Relaxed structures from a DFT study of these cases:
- tricarbonyl(trimethylenemethane)ruthenium adsorbed on a full inhibitor layer of butyl(dimethylamino)dimethylsilane (bound by SiMe2(nBu)(NMe2) + H* → SiC6H15* + C2H7N; 2.1 per nm²) on amorphous SiO2 with 4.1 OH per nm²
- the reaction O-H* + Ru(tmm)(CO)3 → O-Ru(CO)3(tmm·H)* (Ru(tmm)(CO)3 = tricarbonyl(trimethylenemethane)ruthenium) at a full inhibitor layer of butyl(dimethylamino)dimethylsilane (bound by SiMe2(nBu)(NMe2) + H* → SiC6H15* + C2H7N; 2.1 per nm²) on amorphous SiO2 with 4.1 OH per nm²
- tricarbonyl(trimethylenemethane)ruthenium adsorbed on a full inhibitor layer of butyl(dimethylamino)dimethylsilane (bound by SiMe2(nBu)(NMe2) + H* → SiC6H15* + C2H7N; 2.1 per nm²), less one molecule per cell, on amorphous SiO2 with 4.1 OH per nm²
- the reaction O-H* + Ru(tmm)(CO)3 → O-Ru(CO)3(tmm·H)* (Ru(tmm)(CO)3 = tricarbonyl(trimethylenemethane)ruthenium) at a full inhibitor layer of butyl(dimethylamino)dimethylsilane (bound by SiMe2(nBu)(NMe2) + H* → SiC6H15* + C2H7N; 2.1 per nm²), less one molecule per cell, on amorphous SiO2 with 4.1 OH per nm²
- the reaction Ru(tmm)(CO)3 → Ru(tmm)(CO)2* + CO (Ru(tmm)(CO)3 = tricarbonyl(trimethylenemethane)ruthenium) at a full inhibitor layer of butyl(dimethylamino)dimethylsilane (bound by SiMe2(nBu)(NMe2) + H* → SiC6H15* + C2H7N; 2.1 per nm²), less one molecule per cell, on amorphous SiO2 with 4.1 OH per nm²

They can include metastable forms and reference structures, such as a clean host or a free molecule. Learned potentials proposed many of the starting structures, and made any amorphous part.

A slab (C12H40O60Si31), relaxed in r2SCAN+rVV10 with the first 34 atoms held:
143
Lattice="12.0481 0 0 -0.1842 12.0409 0 0 0 30" pbc="T T F"
H 6.495 8.504 6
H 1.397 2.37 6.221
H 5.891 4.253 6.189
H 11.44 11.547 6.235
O 0.269 11.591 6.618
O 0.771 2.226 6.933
O 8.161 3.645 7.092
H 10.633 4.226 7.212
Si 6.606 3.958 7.436
Si 6.571 8.685 7.449
Si 0.771 0.764 7.654
O 7.192 10.182 7.744
H 2.94 4.14 7.884
Si 9.444 3.98 8.027
O 5.941 2.668 8.148
O 7.549 7.546 8.092
O 5.076 8.57 8.086
O 2.237 0.405 8.21
O 6.488 5.182 8.481
O 9.145 0.083 8.704
O 11.695 0.874 8.784
O 9.067 5.368 8.81
O 3.884 10.753 8.875
O 9.703 2.679 8.951
Si 7.654 6.183 8.968
Si 7.948 10.878 9.001
Si 3.326 0.06 9.346
Si 10.2 1.178 9.301
Si 4.285 9.267 9.312
O 8.806 9.659 9.647
O 2.968 8.441 9.835
O 6.863 11.426 10.101
O 5.329 9.28 10.562
O 2.308 11.819 10.685
Si 3.013 4.3 9.33
O 3.005 5.893 9.485
O 4.469 1.164 9.659
Si 5.362 2.515 9.666
O 4.381 3.747 9.989
O 1.798 3.599 10.142
O 7.305 6.458 10.518
Si 2.844 7.031 10.588
O 6.524 2.612 10.803
O 10.353 1.094 10.9
Si 9.177 9.469 11.22
O 1.398 6.824 11.299
O 11.716 3.293 11.53
O 10.657 10.011 11.488
O 4.119 7.045 11.603
O 9.04 3.175 11.738
Si 1.281 3.326 11.653
O 8.996 7.96 11.749
Si 7.095 11.501 11.706
Si 10.45 2.369 11.907
Si 4.968 8.408 11.924
O 7.98 0.859 12.034
Si 7.615 2.432 11.992
Si 7.656 7.065 11.966
Si 1.996 0.302 12.127
O 8.143 10.344 12.111
O 1.944 1.936 12.201
O 0.308 11.828 12.327
O 6.405 7.96 12.519
O 1.659 4.594 12.627
O 5.849 11.37 12.729
Si 1.148 6.141 12.753
Si 11.426 10.605 12.775
O 3.994 9.284 12.87
O 7.95 5.914 13.043
O 0.283 9.365 13.28
O 2.73 11.636 13.264
O 10.756 1.821 13.387
O 11.685 6.17 13.354
O 7.131 2.767 13.497
H 3.77 4 13.685
H 4.573 2.433 13.8
O 1.924 7.178 13.757
O 10.378 11.224 13.87
Si 3.365 10.308 13.961
H 7.865 10.197 14.249
Si 1.145 8.5 14.344
C 4.177 3.265 14.383
Si 5.949 11.325 14.386
Si 10.315 0.703 14.456
O 9.351 4.229 14.491
Si 8.574 5.658 14.511
O 8.774 0.982 14.819
Si 7.419 1.892 14.861
H 2.361 2.203 14.851
H 5.019 3.735 14.898
Si 11.249 6.57 14.892
O 9.652 6.84 14.873
H 5.464 7.994 14.946
O 2.276 9.516 14.884
O 7.124 10.316 14.853
O 4.544 10.765 14.946
O 6.256 0.772 14.974
H 4.532 6.484 14.986
H 10.115 4.157 15.078
H 2.011 4.612 15.282
C 3.121 2.798 15.37
O 0.039 7.893 15.374
O 7.411 5.601 15.623
C 5.044 7.229 15.602
O 11.272 0.936 15.747
O 11.565 5.343 15.883
H 7.392 3.775 16.044
H 3.573 2.134 16.116
C 2.425 3.961 16.063
O 7.345 2.815 16.173
H 4.297 7.718 16.234
H 11.144 0.376 16.514
H 0.732 2.714 16.56
H 3.161 4.573 16.597
Si 6.397 6.484 16.629
H 7.799 8.511 16.714
C 1.311 3.524 17.02
H 5.334 4.391 17.27
Si 0.127 4.906 17.38
H 1.823 6.7 17.514
C 7.423 7.797 17.451
C 5.749 5.229 17.847
H 1.734 3.111 17.943
H 10.16 3.565 17.872
H 8.276 7.365 17.98
C 0.981 6.378 18.133
H 0.308 7.231 18.247
H 6.826 8.358 18.175
H 7.707 4.41 18.282
C 10.709 4.36 18.386
H 4.902 5.658 18.398
H 10.015 5.186 18.558
C 6.798 4.691 18.825
H 6.034 2.696 18.896
H 1.373 6.122 19.121
H 11.011 3.974 19.363
H 7.096 5.484 19.522
C 6.323 3.474 19.61
H 8.287 2.654 19.998
H 5.418 3.736 20.171
C 7.39 2.937 20.554
H 7.043 2.057 21.098
H 7.682 3.692 21.289

A slab (C12H40O60Si31), relaxed in r2SCAN+rVV10 with the first 34 atoms held:
143
Lattice="12.0481 0 0 -0.1842 12.0409 0 0 0 30" pbc="T T F"
H 6.495 8.504 6
H 1.397 2.37 6.221
H 5.891 4.253 6.189
H 11.44 11.547 6.235
O 0.269 11.591 6.618
O 0.771 2.226 6.933
O 8.161 3.645 7.092
H 10.633 4.226 7.212
Si 6.606 3.958 7.436
Si 6.571 8.685 7.449
Si 0.771 0.764 7.654
O 7.192 10.182 7.744
H 2.94 4.14 7.884
Si 9.444 3.98 8.027
O 5.941 2.668 8.148
O 7.549 7.546 8.092
O 5.076 8.57 8.086
O 2.237 0.405 8.21
O 6.488 5.182 8.481
O 9.145 0.083 8.704
O 11.695 0.874 8.784
O 9.067 5.368 8.81
O 3.884 10.753 8.875
O 9.703 2.679 8.951
Si 7.654 6.183 8.968
Si 7.948 10.878 9.001
Si 3.326 0.06 9.346
Si 10.2 1.178 9.301
Si 4.285 9.267 9.312
O 8.806 9.659 9.647
O 2.968 8.441 9.835
O 6.863 11.426 10.101
O 5.329 9.28 10.562
O 2.308 11.819 10.685
Si 3.017 4.298 9.333
O 3.002 5.891 9.489
O 4.474 1.163 9.662
Si 5.367 2.514 9.666
O 4.388 3.746 9.992
O 1.805 3.587 10.141
O 7.321 6.452 10.526
Si 2.841 7.031 10.593
O 6.555 2.62 10.785
O 10.344 1.081 10.899
Si 9.191 9.475 11.216
O 1.401 6.819 11.309
O 11.736 3.266 11.541
O 10.667 10.027 11.476
O 4.126 7.043 11.598
Si 1.307 3.321 11.662
O 9.012 7.966 11.74
Si 7.095 11.488 11.706
Si 10.491 2.323 11.924
O 9.066 3.155 11.853
Si 4.966 8.409 11.923
O 7.982 0.849 12.027
Si 7.603 2.41 12.006
Si 7.664 7.087 11.97
Si 2.005 0.299 12.134
O 8.151 10.341 12.109
O 1.969 1.932 12.206
O 0.31 11.843 12.333
O 6.409 7.981 12.51
O 1.695 4.591 12.621
O 5.853 11.358 12.73
Si 1.159 6.13 12.769
Si 11.43 10.612 12.775
O 3.986 9.279 12.863
O 7.957 5.976 13.084
O 0.299 9.376 13.264
O 2.738 11.629 13.266
O 10.786 1.797 13.408
O 11.7 6.134 13.375
O 7.071 2.746 13.493
H 9.331 3.891 13.605
O 1.928 7.18 13.762
H 3.782 3.159 13.934
O 10.36 11.221 13.855
Si 3.364 10.297 13.964
H 7.884 10.195 14.243
Si 1.141 8.504 14.342
Si 5.955 11.304 14.389
Si 10.306 0.69 14.48
O 9.303 4.24 14.506
Si 8.573 5.687 14.558
O 8.764 1.018 14.807
O 7.143 10.308 14.849
Si 7.382 1.89 14.875
Si 11.297 6.528 14.934
O 9.699 6.801 14.947
H 5.511 7.986 14.94
O 2.276 9.515 14.886
O 4.553 10.739 14.945
O 6.249 0.746 14.984
H 3.778 1.789 15.048
H 1.503 2.852 14.989
C 3.666 2.873 14.981
H 4.554 6.499 15.075
H 2.207 4.4 15.397
O 0.028 7.915 15.36
C 2.325 3.32 15.544
H 4.495 3.316 15.54
C 5.086 7.267 15.643
O 7.434 5.632 15.687
O 11.253 0.868 15.778
O 11.764 5.379 15.934
H 7.389 3.773 16.062
O 7.259 2.819 16.172
H 4.357 7.803 16.257
H 11.072 0.346 16.562
Si 6.441 6.548 16.688
H 7.873 8.559 16.713
C 2.176 2.984 17.024
H 0.027 2.746 17.098
H 2.523 6.119 17.056
H 2.368 1.913 17.159
H 5.28 4.53 17.391
Si 0.287 5.125 17.476
C 7.484 7.872 17.467
C 0.799 3.338 17.602
H 2.961 3.503 17.588
C 1.729 6.267 17.793
H 1.429 7.317 17.76
C 5.794 5.33 17.94
H 8.327 7.439 18.01
H 7.713 4.365 18.23
H 6.894 8.461 18.174
H 10.071 4.855 18.435
H 10.597 6.538 18.524
C 10.927 5.502 18.638
H 5.022 5.814 18.55
H 0.757 3.056 18.662
C 6.871 4.715 18.839
H 2.157 6.07 18.78
H 5.943 2.794 18.983
H 7.282 5.482 19.506
C 6.367 3.538 19.665
H 11.213 5.358 19.682
H 8.269 2.526 19.863
H 5.546 3.874 20.309
C 7.467 2.902 20.503
H 7.092 2.064 21.093
H 7.907 3.627 21.193

A slab (C19H46O63RuSi31), relaxed in r2SCAN+rVV10 with the first 34 atoms held:
160
Lattice="12.0481 0 0 -0.1842 12.0409 0 0 0 27.5" pbc="T T F"
H 6.495 8.504 6
H 1.397 2.37 6.221
H 5.891 4.253 6.189
H 11.44 11.547 6.235
O 0.269 11.591 6.618
O 0.771 2.226 6.933
O 8.161 3.645 7.092
H 10.633 4.226 7.212
Si 6.606 3.958 7.436
Si 6.571 8.685 7.449
Si 0.771 0.764 7.654
O 7.192 10.182 7.743
H 2.94 4.14 7.884
Si 9.444 3.98 8.027
O 5.941 2.668 8.148
O 7.549 7.546 8.092
O 5.076 8.57 8.086
O 2.237 0.405 8.21
O 6.488 5.182 8.481
O 9.145 0.083 8.704
O 11.695 0.874 8.784
O 9.067 5.368 8.81
O 3.884 10.753 8.875
O 9.703 2.679 8.951
Si 7.654 6.183 8.968
Si 7.948 10.878 9
Si 3.326 0.06 9.347
Si 10.2 1.178 9.301
Si 4.285 9.267 9.312
O 8.806 9.659 9.647
O 2.968 8.441 9.835
O 6.863 11.426 10.101
O 5.329 9.28 10.562
O 2.308 11.819 10.685
Si 3.015 4.292 9.328
O 3.006 5.886 9.477
O 4.474 1.161 9.661
Si 5.364 2.513 9.661
O 4.383 3.742 9.994
O 1.798 3.572 10.12
O 7.329 6.448 10.53
Si 2.837 7.026 10.577
O 6.566 2.629 10.756
O 10.337 1.084 10.905
Si 9.183 9.483 11.222
O 1.38 6.815 11.264
O 11.737 3.251 11.536
O 10.651 10.051 11.497
Si 1.305 3.311 11.643
O 4.116 7.036 11.592
O 9.01 7.971 11.745
Si 7.086 11.491 11.706
Si 10.487 2.318 11.946
O 9.063 3.157 11.862
Si 4.962 8.4 11.917
O 7.961 0.857 12.026
Si 7.595 2.42 11.988
Si 7.668 7.084 11.974
Si 2.005 0.301 12.133
O 8.134 10.34 12.112
O 1.984 1.935 12.203
O 0.307 11.86 12.332
O 6.402 7.966 12.51
O 1.704 4.596 12.578
Si 1.153 6.126 12.723
O 5.838 11.356 12.724
Si 11.39 10.667 12.798
O 3.982 9.273 12.855
O 7.968 5.979 13.096
O 0.229 9.419 13.332
O 2.73 11.621 13.267
O 10.775 1.85 13.449
O 7.005 2.778 13.448
O 11.703 6.096 13.355
H 3.875 3.536 13.659
H 9.318 3.827 13.661
O 1.912 7.199 13.698
O 10.329 11.316 13.849
Si 3.36 10.287 13.957
Si 1.124 8.5 14.322
H 7.906 10.268 14.312
Si 5.932 11.32 14.38
Si 10.286 0.768 14.569
O 9.225 4.183 14.554
Si 8.566 5.664 14.57
C 3.891 3.292 14.722
O 8.701 1.094 14.772
Si 7.311 1.931 14.832
H 4.156 2.238 14.826
H 1.764 2.979 14.932
Si 11.33 6.468 14.921
H 5.517 7.941 14.908
O 2.273 9.49 14.872
O 7.129 10.353 14.875
O 4.546 10.721 14.943
O 6.188 0.773 14.955
O 9.736 6.719 14.964
H 4.512 6.49 15.068
H 4.695 3.874 15.181
H 2.275 4.626 15.212
C 2.557 3.582 15.39
O 0.06 7.852 15.358
C 5.062 7.254 15.625
O 7.435 5.669 15.712
O 9.694 9.313 15.805
O 11.069 0.865 15.937
O 11.826 5.323 15.918
H 7.321 3.801 16.045
O 7.108 2.86 16.128
H 4.347 7.832 16.215
C 10.334 10.108 16.306
O 2.01 11.854 16.558
Si 6.401 6.547 16.695
C 2.581 3.316 16.89
H 2.569 6.393 16.887
H 7.524 8.739 16.852
C 0.942 11.617 16.87
H 2.966 2.305 17.064
H 0.512 2.744 17.117
H 8.857 2.047 17.342
H 3.298 3.994 17.364
H 5.42 4.426 17.406
Si 0.464 5.184 17.425
Ru 11.149 11.433 17.424
H 10.499 2.677 17.515
C 7.344 7.911 17.538
C 1.206 3.473 17.553
C 1.803 6.46 17.663
H 1.4 7.474 17.654
C 5.775 5.312 17.944
H 8.303 7.56 17.927
H 8.26 11.835 17.869
C 9.686 2.172 18.03
H 10.241 4.943 18.409
H 4.893 5.735 18.441
H 6.758 8.293 18.379
H 7.726 4.553 18.504
C 9.163 11.757 18.465
C 10.121 0.886 18.647
H 1.29 3.237 18.621
H 2.295 6.304 18.628
C 11.145 5.5 18.658
H 10.89 6.564 18.655
C 11.531 10.11 18.672
H 9.349 2.813 18.85
C 6.803 4.884 18.996
C 11.402 0.799 19.228
H -0.023 1.683 19.207
H 9.155 10.974 19.214
H 6.122 2.873 19.28
O 11.77 9.273 19.419
H 7.084 5.746 19.613
H 11.435 5.239 19.679
C 6.294 3.762 19.895
H 11.591 0.118 20.049
H 5.316 4.05 20.298
H 8.22 3.126 20.674
C 7.24 3.435 21.043
H 6.853 2.626 21.665
H 7.394 4.307 21.684

A slab (C19H46O63RuSi31), relaxed in r2SCAN+rVV10 with the first 34 atoms held:
160
Lattice="12.0481 0 0 -0.1842 12.0409 0 0 0 27.5" pbc="T T F"
H 6.495 8.504 6
H 1.397 2.37 6.221
H 5.891 4.253 6.189
H 11.44 11.547 6.235
O 0.269 11.591 6.618
O 0.771 2.226 6.933
O 8.161 3.645 7.092
H 10.633 4.226 7.212
Si 6.606 3.958 7.436
Si 6.571 8.685 7.449
Si 0.771 0.764 7.654
O 7.192 10.182 7.743
H 2.94 4.14 7.884
Si 9.444 3.98 8.027
O 5.941 2.668 8.148
O 7.549 7.546 8.092
O 5.076 8.57 8.086
O 2.237 0.405 8.21
O 6.488 5.182 8.481
O 9.145 0.083 8.704
O 11.695 0.874 8.784
O 9.067 5.368 8.81
O 3.884 10.753 8.875
O 9.703 2.679 8.951
Si 7.654 6.183 8.968
Si 7.948 10.878 9
Si 3.326 0.06 9.347
Si 10.2 1.178 9.301
Si 4.285 9.267 9.312
O 8.806 9.659 9.647
O 2.968 8.441 9.835
O 6.863 11.426 10.101
O 5.329 9.28 10.562
O 2.308 11.819 10.685
Si 3.014 4.292 9.328
O 3.002 5.885 9.479
O 4.474 1.162 9.662
Si 5.364 2.514 9.661
O 4.382 3.743 9.994
O 1.798 3.569 10.12
O 7.33 6.448 10.53
Si 2.836 7.026 10.579
O 6.567 2.631 10.755
O 10.338 1.084 10.905
Si 9.184 9.484 11.222
O 1.38 6.816 11.269
O 11.738 3.251 11.539
O 10.652 10.052 11.498
Si 1.307 3.309 11.644
O 4.116 7.036 11.591
O 9.011 7.972 11.745
Si 7.086 11.492 11.706
Si 10.488 2.317 11.947
O 9.064 3.157 11.862
Si 4.962 8.4 11.916
O 7.961 0.858 12.024
Si 7.595 2.422 11.987
Si 7.669 7.085 11.974
Si 2.007 0.3 12.134
O 8.135 10.341 12.111
O 1.985 1.934 12.205
O 0.31 11.857 12.336
O 6.402 7.966 12.509
O 1.708 4.595 12.577
Si 1.156 6.124 12.727
O 5.839 11.355 12.725
Si 11.391 10.664 12.8
O 3.983 9.272 12.855
O 7.97 5.98 13.096
O 0.228 9.415 13.334
O 2.734 11.621 13.267
O 10.774 1.846 13.449
O 7.005 2.78 13.446
O 11.71 6.089 13.366
H 3.884 3.564 13.659
H 9.319 3.828 13.662
O 1.915 7.199 13.701
O 10.33 11.313 13.852
Si 3.362 10.286 13.957
Si 1.126 8.499 14.324
H 7.91 10.274 14.311
Si 5.933 11.322 14.381
Si 10.283 0.766 14.57
O 9.226 4.186 14.555
Si 8.568 5.667 14.571
C 3.894 3.298 14.717
O 8.698 1.093 14.767
Si 7.309 1.931 14.829
H 4.138 2.237 14.799
H 1.764 3.007 14.933
Si 11.333 6.467 14.93
H 5.498 7.906 14.886
O 2.274 9.491 14.873
O 7.133 10.358 14.875
O 4.549 10.719 14.943
O 6.185 0.776 14.953
O 9.74 6.721 14.964
H 4.498 6.456 15.077
H 4.709 3.853 15.19
H 2.294 4.647 15.22
C 2.565 3.599 15.391
O 0.066 7.851 15.363
C 5.049 7.231 15.617
O 7.438 5.674 15.712
O 9.7 9.312 15.818
O 11.058 0.865 15.942
O 11.82 5.326 15.937
H 7.332 3.8 16.045
O 7.109 2.861 16.126
H 4.336 7.818 16.202
C 10.346 10.105 16.316
O 2.008 11.887 16.521
Si 6.397 6.547 16.691
H 7.505 8.749 16.825
C 0.947 11.639 16.85
C 2.593 3.323 16.889
H 2.564 6.417 16.862
H 2.976 2.311 17.056
H 0.523 2.754 17.127
H 8.864 1.978 17.305
H 3.314 3.997 17.364
H 5.464 4.412 17.427
Si 0.478 5.191 17.436
Ru 11.164 11.435 17.426
C 7.324 7.929 17.521
H 10.459 2.694 17.567
C 1.222 3.481 17.559
C 1.817 6.471 17.658
H 1.411 7.483 17.675
H 8.282 7.591 17.924
H 8.273 11.781 17.904
C 9.65 2.138 18.034
C 5.794 5.314 17.953
H 4.901 5.721 18.445
H 6.728 8.32 18.351
H 7.774 4.639 18.526
H 10.307 4.872 18.521
C 9.184 11.724 18.49
H 1.31 3.244 18.627
H 2.334 6.3 18.607
H 10.854 6.545 18.629
C 10.121 0.868 18.657
C 11.181 5.503 18.692
C 11.572 10.117 18.671
H 9.233 2.746 18.844
C 6.833 4.931 19.012
C 11.411 0.809 19.224
H 12.016 1.705 19.192
H 9.199 10.945 19.244
H 6.26 2.887 19.305
O 11.826 9.288 19.421
H 7.074 5.806 19.627
H 11.529 5.332 19.714
C 6.37 3.791 19.913
H 11.622 0.136 20.046
H 5.37 4.026 20.294
H 8.323 3.302 20.738
C 7.311 3.533 21.082
H 6.973 2.697 21.696
H 7.383 4.413 21.727

A slab (C19H46O63RuSi31), relaxed in r2SCAN+rVV10 with the first 34 atoms held:
160
Lattice="12.0481 0 0 -0.1842 12.0409 0 0 0 27.5" pbc="T T F"
H 6.495 8.504 6
H 1.397 2.37 6.221
H 5.891 4.253 6.189
H 11.44 11.547 6.235
O 0.269 11.591 6.618
O 0.771 2.226 6.933
O 8.161 3.645 7.092
H 10.633 4.226 7.212
Si 6.606 3.958 7.436
Si 6.571 8.685 7.449
Si 0.771 0.764 7.654
O 7.192 10.182 7.743
H 2.94 4.14 7.884
Si 9.444 3.98 8.027
O 5.941 2.668 8.148
O 7.549 7.546 8.092
O 5.076 8.57 8.086
O 2.237 0.405 8.21
O 6.488 5.182 8.481
O 9.145 0.083 8.704
O 11.695 0.874 8.784
O 9.067 5.368 8.81
O 3.884 10.753 8.875
O 9.703 2.679 8.951
Si 7.654 6.183 8.968
Si 7.948 10.878 9
Si 3.326 0.06 9.347
Si 10.2 1.178 9.301
Si 4.285 9.267 9.312
O 8.806 9.659 9.647
O 2.968 8.441 9.835
O 6.863 11.426 10.101
O 5.329 9.28 10.562
O 2.308 11.819 10.685
Si 3.022 4.299 9.328
O 3.026 5.893 9.472
O 4.474 1.161 9.66
Si 5.364 2.512 9.663
O 4.387 3.743 9.993
O 1.805 3.59 10.131
O 7.328 6.447 10.531
Si 2.849 7.025 10.581
O 6.555 2.616 10.774
O 10.343 1.087 10.9
Si 9.183 9.479 11.222
O 1.398 6.798 11.27
O 11.732 3.28 11.523
O 10.649 10.043 11.511
Si 1.304 3.321 11.65
O 4.127 7.041 11.594
O 9.009 7.969 11.741
Si 7.084 11.491 11.707
O 9.055 3.166 11.837
Si 10.483 2.344 11.907
Si 4.963 8.409 11.924
O 7.977 0.852 12.03
Si 7.595 2.414 11.997
Si 7.664 7.085 11.975
Si 1.999 0.29 12.134
O 8.136 10.34 12.113
O 1.948 1.925 12.196
O 0.31 11.823 12.348
O 6.408 7.98 12.509
O 1.7 4.586 12.61
Si 1.162 6.127 12.736
O 5.84 11.361 12.726
Si 11.417 10.613 12.814
O 3.983 9.281 12.86
O 7.963 5.989 13.102
O 11.699 6.123 13.332
O 0.236 9.359 13.331
O 2.735 11.627 13.266
O 10.775 1.83 13.399
O 7.055 2.768 13.475
H 9.282 3.888 13.592
O 1.933 7.186 13.712
H 3.767 2.655 13.875
O 10.366 11.262 13.896
Si 3.356 10.291 13.967
H 7.814 10.142 14.182
Si 1.138 8.476 14.356
Si 5.937 11.32 14.388
Si 10.279 0.727 14.47
O 9.272 4.216 14.501
H 3.88 4.252 14.616
Si 8.566 5.679 14.58
O 8.748 1.061 14.798
C 3.722 3.19 14.825
O 7.146 10.347 14.846
Si 7.354 1.917 14.862
Si 11.324 6.45 14.91
O 2.268 9.499 14.877
O 4.542 10.742 14.944
O 6.225 0.772 14.954
H 1.567 3.342 14.95
H 4.604 6.656 14.964
O 9.73 6.75 14.976
H 5.623 8.109 15.04
H 4.554 2.84 15.44
O 0.081 7.805 15.38
C 2.403 2.965 15.551
C 5.124 7.342 15.637
H 2.237 1.888 15.687
O 7.426 5.633 15.706
O 11.211 0.907 15.808
O 11.81 5.23 15.821
H 11.512 1.806 15.988
H 9.669 9.928 16.014
H 7.358 3.792 16.074
O 7.223 2.836 16.161
H 4.373 7.848 16.251
Si 6.367 6.477 16.714
H 2.634 4.7 16.795
C 2.392 3.636 16.92
H 7.76 8.481 17.04
C 10.175 9.829 16.968
H 5.159 4.418 17.084
H 10.858 8.996 17.054
H 8.194 11.639 17.063
H 9.784 3.427 17.36
Si 11.852 4.82 17.438
H 0.656 2.466 17.454
H 3.208 3.215 17.515
C 1.063 3.462 17.668
H 9.438 5.12 17.71
C 7.359 7.699 17.687
C 5.571 5.168 17.769
O 1.874 11.073 17.839
C 0.762 11.37 17.78
Ru 10.963 11.757 17.815
C 10.135 4.302 17.915
C 5.377 11.219 17.937
C 8.728 11.484 17.994
H 1.292 6.707 18.077
C 9.526 10.315 18.141
H 8.199 7.233 18.209
H 7.45 4.23 18.318
H 4.704 5.603 18.28
H 11.642 7.138 18.273
C 0.318 6.329 18.399
H 6.734 8.188 18.44
H 5.649 2.53 18.494
O 5.013 10.453 18.678
H 1.234 3.433 18.752
C 6.49 4.475 18.781
H 8.298 11.943 18.876
H 10.066 4.067 18.979
C 11.252 1.119 19.058
C 5.906 3.181 19.337
C 10.383 10.327 19.303
H 11.087 9.513 19.432
H 0.38 6.104 19.466
H 6.722 5.162 19.604
H 7.808 2.23 19.729
H 4.969 3.396 19.865
O 11.259 1.85 19.951
H 10.004 10.761 20.221
C 6.878 2.458 20.258
H 6.463 1.518 20.629
H 7.136 3.072 21.125

A slab (C18H46O62RuSi31), relaxed in r2SCAN+rVV10 with the first 34 atoms held:
158
Lattice="12.0481 0 0 -0.1842 12.0409 0 0 0 27.5" pbc="T T F"
H 6.495 8.504 6
H 1.397 2.37 6.221
H 5.891 4.253 6.189
H 11.44 11.547 6.235
O 0.269 11.591 6.618
O 0.771 2.226 6.933
O 8.161 3.645 7.092
H 10.633 4.226 7.212
Si 6.606 3.958 7.436
Si 6.571 8.685 7.449
Si 0.771 0.764 7.654
O 7.192 10.182 7.743
H 2.94 4.14 7.884
Si 9.444 3.98 8.027
O 5.941 2.668 8.148
O 7.549 7.546 8.092
O 5.076 8.57 8.086
O 2.237 0.405 8.21
O 6.488 5.182 8.481
O 9.145 0.083 8.704
O 11.695 0.874 8.784
O 9.067 5.368 8.81
O 3.884 10.753 8.875
O 9.703 2.679 8.951
Si 7.654 6.183 8.968
Si 7.948 10.878 9
Si 3.326 0.06 9.347
Si 10.2 1.178 9.301
Si 4.285 9.267 9.312
O 8.806 9.659 9.647
O 2.968 8.441 9.835
O 6.863 11.426 10.101
O 5.329 9.28 10.562
O 2.308 11.819 10.685
Si 3.023 4.3 9.329
O 3.027 5.893 9.473
O 4.474 1.161 9.66
Si 5.365 2.511 9.663
O 4.388 3.742 9.993
O 1.805 3.592 10.133
O 7.328 6.446 10.53
Si 2.849 7.026 10.581
O 6.555 2.614 10.777
O 10.345 1.089 10.9
Si 9.182 9.477 11.222
O 1.398 6.798 11.271
O 11.731 3.282 11.523
O 10.647 10.044 11.509
O 4.125 7.041 11.596
Si 1.303 3.322 11.651
O 9.01 7.967 11.742
Si 7.085 11.492 11.707
O 9.053 3.164 11.847
Si 10.484 2.344 11.91
Si 4.963 8.409 11.924
O 7.984 0.85 12.026
Si 7.594 2.409 12.001
Si 7.665 7.083 11.975
Si 2 0.291 12.135
O 8.132 10.337 12.112
O 1.947 1.925 12.195
O 0.31 11.824 12.346
O 6.409 7.98 12.507
O 1.699 4.586 12.613
Si 1.161 6.127 12.738
O 5.841 11.374 12.726
Si 11.418 10.612 12.81
O 3.986 9.284 12.859
O 7.963 5.987 13.102
O 11.697 6.124 13.332
O 0.24 9.358 13.323
O 2.735 11.629 13.268
O 10.782 1.827 13.399
O 7.046 2.75 13.48
H 9.282 3.886 13.594
O 1.931 7.186 13.715
H 3.757 2.638 13.876
O 10.368 11.258 13.894
Si 3.357 10.292 13.968
H 7.81 10.127 14.159
Si 1.137 8.478 14.354
Si 5.94 11.312 14.387
Si 10.284 0.724 14.469
O 9.267 4.212 14.504
H 3.877 4.231 14.624
Si 8.564 5.676 14.581
O 8.753 1.059 14.794
C 3.715 3.169 14.828
O 7.147 10.33 14.829
Si 7.357 1.909 14.87
Si 11.323 6.455 14.91
H 4.61 6.564 14.874
O 2.267 9.501 14.876
O 4.545 10.74 14.945
O 6.239 0.752 14.985
H 1.56 3.333 14.953
O 9.728 6.747 14.977
H 5.557 8.062 14.98
H 4.545 2.814 15.442
O 0.074 7.814 15.377
C 2.394 2.949 15.553
C 5.077 7.273 15.562
H 2.221 1.873 15.686
O 7.423 5.631 15.706
O 11.214 0.898 15.808
O 11.815 5.239 15.823
H 11.518 1.795 15.994
H 9.649 9.907 16.015
H 7.362 3.786 16.081
O 7.226 2.83 16.168
H 4.284 7.743 16.152
Si 6.329 6.474 16.677
H 2.641 4.678 16.801
C 2.387 3.617 16.924
H 7.694 8.505 16.943
C 10.132 9.823 16.982
H 8.145 11.626 17.008
H 5.171 4.393 17.113
H 10.814 8.991 17.095
H 0.631 2.469 17.447
H 9.771 3.509 17.4
Si 11.874 4.843 17.444
H 3.198 3.186 17.519
C 7.274 7.758 17.619
C 1.054 3.457 17.668
H 9.473 5.215 17.743
C 5.567 5.176 17.77
C 0.693 11.346 17.821
Ru 10.901 11.761 17.82
C 10.148 4.379 17.948
O 1.796 11.023 17.895
C 8.66 11.491 17.953
H 1.388 6.68 18.05
C 9.455 10.325 18.133
H 8.095 7.331 18.2
H 7.463 4.28 18.323
H 4.691 5.604 18.273
H 11.759 7.178 18.263
H 6.615 8.285 18.314
C 0.404 6.341 18.385
H 5.678 2.582 18.645
H 1.223 3.418 18.752
C 6.513 4.545 18.796
H 8.207 11.959 18.818
C 11.183 1.137 19.047
H 10.083 4.152 19.013
C 10.286 10.354 19.314
C 5.95 3.284 19.441
H 0.471 6.119 19.453
H 10.986 9.541 19.472
H 6.761 5.278 19.573
O 11.191 1.879 19.932
H 7.862 2.357 19.85
H 5.023 3.526 19.974
H 9.886 10.802 20.216
C 6.946 2.625 20.385
H 6.54 1.716 20.832
H 7.227 3.3 21.198
